Relaxed structures from a DFT study of an ordered alloy with As on 1 of 32 Si sites in Si (Fd-3m); neutral Si31As cell of symmetry I-43m, in shear on (111) along [11-2]

They can include metastable forms, forms that only their symmetry keeps from distorting, and reference structures, such as a clean host or a free molecule. Many lattices were held, and may come from another functional.

The crystal with its guest (Si31As), relaxed in PBEsol with its shear strain held at 31.5% and its other strains free:
{"group": "Cm", "cell": {"a": 8.902, "b": 15.784, "c": 9.813, "beta": 116.88}, "sites": [["As", "2a", 0.0144, 0, 0], ["Si", "2a", 0.0056, 0.5, 0], ["Si", "2a", 0.2408, 0.5, 0.2466], ["Si", "2a", 0.2503, 0, 0.2606], ["Si", "2a", 0.2531, 0.5, 0.4935], ["Si", "2a", 0.2598, 0, 0.5067], ["Si", "2a", 0.4896, 0.5, 0.7392], ["Si", "2a", 0.4942, 0, 0.7532], ["Si", "4b", 0.0091, 0.2506, 0.0001], ["Si", "4b", 0.116, 0.3751, 0.4985], ["Si", "4b", 0.1174, 0.1248, 0.5013], ["Si", "4b", 0.1318, 0.126, 0.751], ["Si", "4b", 0.1336, 0.376, 0.7492], ["Si", "4b", 0.2424, 0.2513, 0.25], ["Si", "4b", 0.2571, 0.25, 0.5001], ["Si", "4b", 0.3653, 0.3736, 0], ["Si", "4b", 0.3659, 0.1253, 0.9999], ["Si", "4b", 0.3808, 0.126, 0.2491], ["Si", "4b", 0.3844, 0.376, 0.2509], ["Si", "4b", 0.4924, 0.2487, 0.7499]]}

The crystal with its guest (Si31As), relaxed in PBEsol with its shear strain held at 25.9% and its other strains free:
{"group": "Cm", "cell": {"a": 9.265, "b": 15.739, "c": 9.717, "beta": 118.07}, "sites": [["As", "2a", 0.4897, 0.5, 0.9996], ["Si", "2a", 0.0048, 0.5, 0.2479], ["Si", "2a", 0.0067, 0, 0.26], ["Si", "2a", 0.2433, 0.5, 0.4945], ["Si", "2a", 0.2468, 0.5, 0.7403], ["Si", "2a", 0.2481, 0, 0.5048], ["Si", "2a", 0.2574, 0, 0.7529], ["Si", "2a", 0.4956, 0, 0.9997], ["Si", "4b", 0.0056, 0.2509, 0.2502], ["Si", "4b", 0.1186, 0.1241, 0.7487], ["Si", "4b", 0.1201, 0.3739, 0.7506], ["Si", "4b", 0.1314, 0.3749, 0.0004], ["Si", "4b", 0.1333, 0.1268, 0.0002], ["Si", "4b", 0.2448, 0.2501, 0.4997], ["Si", "4b", 0.2557, 0.2492, 0.7504], ["Si", "4b", 0.3694, 0.1241, 0.2507], ["Si", "4b", 0.3696, 0.3739, 0.2489], ["Si", "4b", 0.3808, 0.3751, 0.4994], ["Si", "4b", 0.3813, 0.1249, 0.5012], ["Si", "4b", 0.4932, 0.2495, 0.9997]]}

The crystal with its guest (Si31As), relaxed in RPBE with the lattice free:
{"group": "I-43m", "cell": {"a": 10.998}, "sites": [["As", "2a", 0, 0, 0], ["Si", "6b", 0, 0, 0.5], ["Si", "8c", 0.1292, 0.1292, 0.8708], ["Si", "24g", 0.0014, 0.2507, 0.2507], ["Si", "24g", 0.1247, 0.375, 0.625]]}

The crystal with its guest (Si31As), relaxed in RPBE with its shear strain held at 1.4% and its other strains free:
{"group": "Cm", "cell": {"a": 10.914, "b": 15.576, "c": 9.526, "beta": 124.78}, "sites": [["As", "2a", 0.0003, 0, 0.0002], ["Si", "2a", 0.0003, 0.5, 0.0002], ["Si", "2a", 0.2481, 0.5, 0.4985], ["Si", "2a", 0.2494, 0.5, 0.2497], ["Si", "2a", 0.2497, 0, 0.5019], ["Si", "2a", 0.2584, 0, 0.2586], ["Si", "2a", 0.4995, 0, 0.75], ["Si", "2a", 0.4996, 0.5, 0.7413], ["Si", "4b", 0.0016, 0.2508, 0.0001], ["Si", "4b", 0.1236, 0.3754, 0.7481], ["Si", "4b", 0.1245, 0.3749, 0.4995], ["Si", "4b", 0.1249, 0.1251, 0.5002], ["Si", "4b", 0.1262, 0.126, 0.7508], ["Si", "4b", 0.2499, 0.2502, 0.25], ["Si", "4b", 0.2503, 0.25, 0.5002], ["Si", "4b", 0.3706, 0.3708, 0.9998], ["Si", "4b", 0.375, 0.125, 0.9998], ["Si", "4b", 0.3756, 0.3754, 0.2521], ["Si", "4b", 0.3756, 0.126, 0.2495], ["Si", "4b", 0.4997, 0.2498, 0.7496]]}

The crystal with its guest (Si31As), relaxed in RPBE with its shear strain held at 3.5% and its other strains free:
{"group": "Cm", "cell": {"a": 10.787, "b": 15.609, "c": 9.535, "beta": 124.08}, "sites": [["As", "2a", 0.0009, 0, 0.0004], ["Si", "2a", 0.0006, 0.5, 0.0003], ["Si", "2a", 0.2482, 0.5, 0.4983], ["Si", "2a", 0.2489, 0.5, 0.2493], ["Si", "2a", 0.2503, 0, 0.5025], ["Si", "2a", 0.2582, 0, 0.2589], ["Si", "2a", 0.4989, 0.5, 0.7408], ["Si", "2a", 0.4993, 0, 0.7501], ["Si", "4b", 0.0019, 0.2508, 0.0003], ["Si", "4b", 0.124, 0.3754, 0.7484], ["Si", "4b", 0.1242, 0.3749, 0.4993], ["Si", "4b", 0.1245, 0.1251, 0.5001], ["Si", "4b", 0.1265, 0.126, 0.751], ["Si", "4b", 0.2495, 0.2502, 0.2498], ["Si", "4b", 0.2506, 0.25, 0.5003], ["Si", "4b", 0.3703, 0.3709, 0.9996], ["Si", "4b", 0.3745, 0.1249, 0.9997], ["Si", "4b", 0.3759, 0.126, 0.2497], ["Si", "4b", 0.3759, 0.3754, 0.2522], ["Si", "4b", 0.4994, 0.2498, 0.7495]]}

The crystal with its guest (Si31As), relaxed in RPBE with its shear strain held at 7% and its other strains free:
{"group": "Cm", "cell": {"a": 10.575, "b": 15.651, "c": 9.572, "beta": 123.02}, "sites": [["As", "2a", 0.0021, 0, 0.0004], ["Si", "2a", 0.0011, 0.5, 0.0004], ["Si", "2a", 0.248, 0.5, 0.2487], ["Si", "2a", 0.2484, 0.5, 0.4974], ["Si", "2a", 0.2514, 0, 0.5035], ["Si", "2a", 0.2576, 0, 0.2597], ["Si", "2a", 0.4975, 0.5, 0.7401], ["Si", "2a", 0.4989, 0, 0.7506], ["Si", "4b", 0.0025, 0.2509, 0.0003], ["Si", "4b", 0.1235, 0.375, 0.499], ["Si", "4b", 0.124, 0.125, 0.5002], ["Si", "4b", 0.1249, 0.3755, 0.7486], ["Si", "4b", 0.1269, 0.1259, 0.751], ["Si", "4b", 0.2488, 0.2503, 0.2496], ["Si", "4b", 0.2512, 0.25, 0.5003], ["Si", "4b", 0.37, 0.3712, 0.9996], ["Si", "4b", 0.3737, 0.1248, 0.9996], ["Si", "4b", 0.3764, 0.126, 0.2497], ["Si", "4b", 0.3767, 0.3756, 0.252], ["Si", "4b", 0.4988, 0.2497, 0.7496]]}

The crystal with its guest (Si31As), relaxed in RPBE with its shear strain held at 10.5% and its other strains free:
{"group": "Cm", "cell": {"a": 10.369, "b": 15.671, "c": 9.618, "beta": 121.99}, "sites": [["As", "2a", 0.0032, 0, 0.0003], ["Si", "2a", 0.0018, 0.5, 0.0004], ["Si", "2a", 0.2469, 0.5, 0.2483], ["Si", "2a", 0.249, 0.5, 0.497], ["Si", "2a", 0.2523, 0, 0.504], ["Si", "2a", 0.2566, 0, 0.2596], ["Si", "2a", 0.4966, 0.5, 0.7399], ["Si", "2a", 0.4982, 0, 0.7509], ["Si", "4b", 0.0032, 0.2509, 0.0004], ["Si", "4b", 0.1227, 0.375, 0.4989], ["Si", "4b", 0.1233, 0.125, 0.5002], ["Si", "4b", 0.1259, 0.3757, 0.7487], ["Si", "4b", 0.1276, 0.1259, 0.7511], ["Si", "4b", 0.248, 0.2504, 0.2495], ["Si", "4b", 0.252, 0.25, 0.5004], ["Si", "4b", 0.3695, 0.3716, 0.9996], ["Si", "4b", 0.3728, 0.1248, 0.9995], ["Si", "4b", 0.377, 0.126, 0.2497], ["Si", "4b", 0.3775, 0.3757, 0.252], ["Si", "4b", 0.4981, 0.2496, 0.7497]]}

The crystal with its guest (Si31As), relaxed in RPBE with its shear strain held at 14% and its other strains free:
{"group": "Cm", "cell": {"a": 10.158, "b": 15.709, "c": 9.664, "beta": 120.99}, "sites": [["As", "2a", 0.0044, 0, 0.0004], ["Si", "2a", 0.0025, 0.5, 0.0004], ["Si", "2a", 0.2462, 0.5, 0.2481], ["Si", "2a", 0.2494, 0.5, 0.4966], ["Si", "2a", 0.2531, 0, 0.5044], ["Si", "2a", 0.2562, 0, 0.2598], ["Si", "2a", 0.4961, 0.5, 0.7398], ["Si", "2a", 0.4977, 0, 0.7511], ["Si", "4b", 0.0038, 0.2508, 0.0004], ["Si", "4b", 0.1219, 0.375, 0.4988], ["Si", "4b", 0.1226, 0.125, 0.5003], ["Si", "4b", 0.1267, 0.3756, 0.7488], ["Si", "4b", 0.1283, 0.126, 0.7512], ["Si", "4b", 0.2472, 0.2504, 0.2494], ["Si", "4b", 0.2526, 0.25, 0.5004], ["Si", "4b", 0.3688, 0.3719, 0.9996], ["Si", "4b", 0.3721, 0.1247, 0.9995], ["Si", "4b", 0.3776, 0.126, 0.2496], ["Si", "4b", 0.3782, 0.3757, 0.252], ["Si", "4b", 0.4973, 0.2496, 0.7497]]}

The crystal with its guest (Si31As), relaxed in RPBE with its shear strain held at 17.5% and its other strains free:
{"group": "Cm", "cell": {"a": 9.941, "b": 15.754, "c": 9.718, "beta": 120.07}, "sites": [["As", "2a", 0.0058, 0, 0.0005], ["Si", "2a", 0.0031, 0.5, 0.0004], ["Si", "2a", 0.2454, 0.5, 0.2479], ["Si", "2a", 0.2499, 0.5, 0.4963], ["Si", "2a", 0.254, 0, 0.5047], ["Si", "2a", 0.256, 0, 0.2601], ["Si", "2a", 0.4956, 0.5, 0.7397], ["Si", "2a", 0.4972, 0, 0.7515], ["Si", "4b", 0.0043, 0.2507, 0.0003], ["Si", "4b", 0.1213, 0.375, 0.4989], ["Si", "4b", 0.1218, 0.125, 0.5003], ["Si", "4b", 0.1273, 0.3756, 0.7489], ["Si", "4b", 0.129, 0.126, 0.7512], ["Si", "4b", 0.2465, 0.2505, 0.2495], ["Si", "4b", 0.2531, 0.25, 0.5003], ["Si", "4b", 0.3681, 0.3722, 0.9996], ["Si", "4b", 0.3714, 0.1248, 0.9996], ["Si", "4b", 0.3783, 0.1261, 0.2495], ["Si", "4b", 0.3788, 0.3757, 0.2518], ["Si", "4b", 0.4965, 0.2496, 0.7497]]}

The crystal with its guest (Si31As), relaxed in RPBE with its shear strain held at 21% and its other strains free:
{"group": "Cm", "cell": {"a": 9.716, "b": 15.813, "c": 9.77, "beta": 119.19}, "sites": [["As", "2a", 0.4929, 0.5, 0.9996], ["Si", "2a", 0.0035, 0.5, 0.2482], ["Si", "2a", 0.0051, 0, 0.2605], ["Si", "2a", 0.2445, 0.5, 0.7397], ["Si", "2a", 0.2449, 0.5, 0.4949], ["Si", "2a", 0.2494, 0, 0.5041], ["Si", "2a", 0.2556, 0, 0.7524], ["Si", "2a", 0.4963, 0, 0.9995], ["Si", "4b", 0.0042, 0.2505, 0.2503], ["Si", "4b", 0.1205, 0.1243, 0.7483], ["Si", "4b", 0.1211, 0.3739, 0.7505], ["Si", "4b", 0.1295, 0.3752, 0.0005], ["Si", "4b", 0.1326, 0.1275, 0.0003], ["Si", "4b", 0.2462, 0.25, 0.4997], ["Si", "4b", 0.2543, 0.2495, 0.7505], ["Si", "4b", 0.3705, 0.374, 0.2489], ["Si", "4b", 0.3718, 0.1243, 0.251], ["Si", "4b", 0.3789, 0.3751, 0.4997], ["Si", "4b", 0.3795, 0.125, 0.5011], ["Si", "4b", 0.495, 0.2493, 0.9997]]}

The crystal with its guest (Si31As), relaxed in RPBE with its shear strain held at 24.5% and its other strains free:
{"group": "Cm", "cell": {"a": 9.486, "b": 15.881, "c": 9.821, "beta": 118.36}, "sites": [["As", "2a", 0.4911, 0.5, 0.9996], ["Si", "2a", 0.004, 0.5, 0.2478], ["Si", "2a", 0.0061, 0, 0.261], ["Si", "2a", 0.2437, 0.5, 0.4942], ["Si", "2a", 0.2451, 0.5, 0.7392], ["Si", "2a", 0.2489, 0, 0.5048], ["Si", "2a", 0.2566, 0, 0.7528], ["Si", "2a", 0.4958, 0, 0.9996], ["Si", "4b", 0.0049, 0.2507, 0.2502], ["Si", "4b", 0.1197, 0.1242, 0.7485], ["Si", "4b", 0.1205, 0.374, 0.7505], ["Si", "4b", 0.1305, 0.3751, 0.0005], ["Si", "4b", 0.1332, 0.1273, 0.0002], ["Si", "4b", 0.2455, 0.25, 0.4997], ["Si", "4b", 0.255, 0.2494, 0.7505], ["Si", "4b", 0.3699, 0.374, 0.249], ["Si", "4b", 0.3707, 0.1242, 0.2508], ["Si", "4b", 0.3798, 0.3751, 0.4996], ["Si", "4b", 0.3804, 0.1249, 0.5011], ["Si", "4b", 0.4942, 0.2493, 0.9997]]}

The crystal with its guest (Si31As), relaxed in RPBE with its shear strain held at 31.5% and its other strains free:
{"group": "Cm", "cell": {"a": 9.016, "b": 16.002, "c": 9.935, "beta": 116.88}, "sites": [["As", "2a", 0.0139, 0, 0], ["Si", "2a", 0.005, 0.5, 0], ["Si", "2a", 0.2415, 0.5, 0.2464], ["Si", "2a", 0.2521, 0.5, 0.493], ["Si", "2a", 0.2531, 0, 0.2622], ["Si", "2a", 0.2591, 0, 0.5071], ["Si", "2a", 0.4909, 0.5, 0.7375], ["Si", "2a", 0.495, 0, 0.7533], ["Si", "4b", 0.0078, 0.2507, 0.0001], ["Si", "4b", 0.1173, 0.3751, 0.4988], ["Si", "4b", 0.1183, 0.1249, 0.5009], ["Si", "4b", 0.1311, 0.1261, 0.7507], ["Si", "4b", 0.132, 0.3759, 0.7493], ["Si", "4b", 0.2431, 0.2511, 0.2499], ["Si", "4b", 0.2563, 0.25, 0.5002], ["Si", "4b", 0.3656, 0.3733, 0.9999], ["Si", "4b", 0.3669, 0.125, 0.9999], ["Si", "4b", 0.3804, 0.1261, 0.2494], ["Si", "4b", 0.3828, 0.3759, 0.2509], ["Si", "4b", 0.4932, 0.2489, 0.7501]]}

The crystal with its guest (Si31As), relaxed in RPBE with its shear strain held at 35% and its other strains free:
{"group": "Cm", "cell": {"a": 8.789, "b": 16.039, "c": 9.984, "beta": 115.99}, "sites": [["As", "2a", 0.4836, 0.5, 0.9999], ["Si", "2a", 0.0057, 0.5, 0.2463], ["Si", "2a", 0.0123, 0, 0.2628], ["Si", "2a", 0.2393, 0.5, 0.4921], ["Si", "2a", 0.2471, 0, 0.5077], ["Si", "2a", 0.2495, 0.5, 0.7373], ["Si", "2a", 0.2596, 0, 0.7539], ["Si", "2a", 0.4939, 0, 0.9999], ["Si", "4b", 0.0081, 0.2514, 0.25], ["Si", "4b", 0.1151, 0.1241, 0.7492], ["Si", "4b", 0.1189, 0.374, 0.7507], ["Si", "4b", 0.135, 0.375, 0.0001], ["Si", "4b", 0.1353, 0.1267, 0], ["Si", "4b", 0.2421, 0.25, 0.4999], ["Si", "4b", 0.2582, 0.2487, 0.7501], ["Si", "4b", 0.3657, 0.124, 0.2507], ["Si", "4b", 0.3683, 0.374, 0.2492], ["Si", "4b", 0.3831, 0.3751, 0.4988], ["Si", "4b", 0.3844, 0.125, 0.5014], ["Si", "4b", 0.4904, 0.2491, 0]]}

The crystal with its guest (Si31As), relaxed in RPBE with its shear strain held at 38.5% and its other strains free:
{"group": "Cm", "cell": {"a": 8.564, "b": 16.084, "c": 10.017, "beta": 114.89}, "sites": [["As", "2a", 0.4817, 0.5, 0.9998], ["Si", "2a", 0.0061, 0.5, 0.2462], ["Si", "2a", 0.0147, 0, 0.2633], ["Si", "2a", 0.2377, 0.5, 0.491], ["Si", "2a", 0.2463, 0, 0.5082], ["Si", "2a", 0.2515, 0.5, 0.7371], ["Si", "2a", 0.2604, 0, 0.7544], ["Si", "2a", 0.4926, 0, 0.9997], ["Si", "4b", 0.0098, 0.2515, 0.2503], ["Si", "4b", 0.1129, 0.1241, 0.7489], ["Si", "4b", 0.118, 0.3739, 0.7506], ["Si", "4b", 0.1365, 0.1268, 0.0001], ["Si", "4b", 0.1368, 0.375, 0.0004], ["Si", "4b", 0.2403, 0.2501, 0.4997], ["Si", "4b", 0.2599, 0.2485, 0.7503], ["Si", "4b", 0.3635, 0.1242, 0.2504], ["Si", "4b", 0.3673, 0.374, 0.249], ["Si", "4b", 0.3847, 0.375, 0.4988], ["Si", "4b", 0.3862, 0.1251, 0.5019], ["Si", "4b", 0.4886, 0.2488, 0.9997]]}

The crystal with its guest (Si31As), relaxed in RPBE with its shear strain held at 28% and its other strains free:
{"group": "Cm", "cell": {"a": 9.252, "b": 15.947, "c": 9.876, "beta": 117.58}, "sites": [["As", "2a", 0.4886, 0.5, 0.9997], ["Si", "2a", 0.0044, 0.5, 0.2473], ["Si", "2a", 0.0074, 0, 0.2618], ["Si", "2a", 0.2426, 0.5, 0.4936], ["Si", "2a", 0.2456, 0.5, 0.7385], ["Si", "2a", 0.2484, 0, 0.5059], ["Si", "2a", 0.2575, 0, 0.7532], ["Si", "2a", 0.4955, 0, 0.9998], ["Si", "4b", 0.0057, 0.2509, 0.2501], ["Si", "4b", 0.1186, 0.1242, 0.7488], ["Si", "4b", 0.12, 0.3739, 0.7505], ["Si", "4b", 0.1318, 0.3751, 0.0004], ["Si", "4b", 0.1337, 0.127, 0.0002], ["Si", "4b", 0.2447, 0.25, 0.4997], ["Si", "4b", 0.2559, 0.2491, 0.7504], ["Si", "4b", 0.3694, 0.1242, 0.2507], ["Si", "4b", 0.3696, 0.3739, 0.2492], ["Si", "4b", 0.3808, 0.3751, 0.4995], ["Si", "4b", 0.3814, 0.1249, 0.5011], ["Si", "4b", 0.4934, 0.2493, 0.9997]]}
